Relaxed surfaces of Ga4SbBi3 (I-42m)

Miller indices refer to the conventional cell with roughly a = 6.3 Å, c = 12.6 Å. A slab's termination, or an adsorbate's site, needn't be the most stable one. Unless it was free, the lattice is the bulk crystal's, which may come from another functional.

A (110) slab (9 Bi, 12 Ga and 3 Sb atoms), relaxed in r2SCAN with the first 8 atoms held:
24
Lattice="7.7109 0 0 -2.5689 7.2704 0 0 0 25.6385" pbc="T T F"
Bi 3.855 0 11.73
Ga 3.837 2.74 11.682
Bi -1.284 3.635 11.73
Ga -1.303 6.375 11.777
Sb 0 0 13.956
Ga -0.007 2.674 13.956
Bi 2.571 3.635 13.956
Ga 2.618 6.387 13.956
Bi -1.146 3.522 6.997
Bi 1.44 7.177 6.997
Ga 4.189 2.491 7.849
Ga -0.927 6.109 7.81
Ga -0.017 2.801 9.417
Ga 2.496 6.353 9.417
Sb 2.527 3.666 9.531
Bi 7.658 0.037 9.555
Bi 3.81 0.027 16.157
Bi 6.386 3.669 16.157
Ga -1.373 6.425 16.203
Ga 3.789 2.774 16.291
Ga 0.385 2.484 17.895
Ga 2.928 6.08 17.895
Sb 2.706 3.54 18.616
Bi -2.384 7.14 18.674

A (102) slab (15 Bi, 20 Ga and 5 Sb atoms), relaxed in r2SCAN:
40
Lattice="6.2968 0 0 0 17.8082 0 0 0 23.445" pbc="T T F"
Bi 3.228 2.198 6.993
Bi 3.274 6.71 6.992
Bi 3.244 15.595 6.98
Sb 3.211 11.119 7.073
Ga 1.925 4.474 7.772
Ga 1.913 8.929 7.792
Ga 1.957 13.331 7.797
Ga 1.869 17.792 7.822
Ga 4.591 2.166 9.399
Ga 4.529 11.141 9.403
Ga 4.57 15.634 9.406
Bi 6.137 4.452 9.5
Ga 4.501 6.676 9.469
Bi 6.134 8.902 9.531
Bi 6.143 13.37 9.496
Sb 6.151 17.797 9.524
Ga 1.425 0.005 11.699
Bi 3.061 2.22 11.701
Ga 1.487 4.478 11.705
Sb 3.024 6.678 11.722
Ga 1.487 8.877 11.74
Bi 3.061 11.136 11.743
Ga 1.425 13.351 11.746
Bi 3.049 15.582 11.722
Bi 6.134 4.454 13.914
Bi 6.137 8.903 13.945
Sb 6.151 13.366 13.921
Bi 6.143 17.793 13.949
Ga 4.529 2.215 14.042
Ga 4.501 6.679 13.976
Ga 4.591 11.189 14.046
Ga 4.57 15.53 14.039
Ga 1.957 0.024 15.648
Ga 1.869 13.371 15.623
Ga 1.913 4.426 15.653
Ga 1.925 8.881 15.673
Sb 3.211 2.236 16.372
Bi 3.274 6.645 16.453
Bi 3.228 11.157 16.452
Bi 3.244 15.568 16.465

A (101) slab (18 Bi, 24 Ga and 6 Sb atoms), relaxed in r2SCAN:
48
Lattice="6.2968 0 0 0 14.0778 0 0 0 31.3553" pbc="T T F"
Bi 5.755 6.138 7.417
Bi 0.026 1.428 8.298
Bi 3.483 8.107 8.308
Ga 4.956 3.803 8.569
Ga 2.994 11.06 9.034
Ga 1.51 6.402 9.321
Ga 5.056 13.491 9.693
Sb 0.081 11.162 9.911
Sb 2.878 4.219 10.127
Ga 1.392 2.054 10.628
Ga 4.67 9.145 10.641
Bi 2.999 14.022 11.435
Bi 6.264 7.081 11.503
Ga 4.581 4.962 12.098
Ga 1.39 11.881 12.138
Bi 6.176 2.808 12.811
Bi 3.083 9.823 12.837
Ga 4.569 0.717 13.571
Ga 1.468 7.747 13.673
Bi 3.091 5.635 14.304
Bi 6.193 12.694 14.284
Ga 1.521 3.474 14.931
Ga 4.671 10.524 14.974
Sb 3.045 1.394 15.646
Sb 6.194 8.457 15.709
Ga 4.669 6.377 16.424
Ga 1.522 13.404 16.382
Bi 6.239 4.216 17.051
Bi 3.045 11.235 17.071
Ga 4.616 2.104 17.683
Ga 1.421 9.134 17.785
Bi 6.231 0.028 18.519
Bi 3.027 7.043 18.544
Ga 4.538 12.047 19.218
Ga 1.432 4.889 19.258
Bi 3.115 2.77 19.852
Bi 6.148 9.906 19.92
Ga 1.522 0.706 20.714
Ga 4.541 7.797 20.727
Sb 6.026 5.632 21.229
Sb 3.229 12.767 21.444
Ga 1.908 10.437 21.662
Ga 4.659 3.449 22.034
Ga 6.142 12.869 22.321
Ga 1.808 6.048 22.787
Bi 0.335 1.744 23.047
Bi 3.174 8.423 23.057
Bi 2.606 3.712 23.938
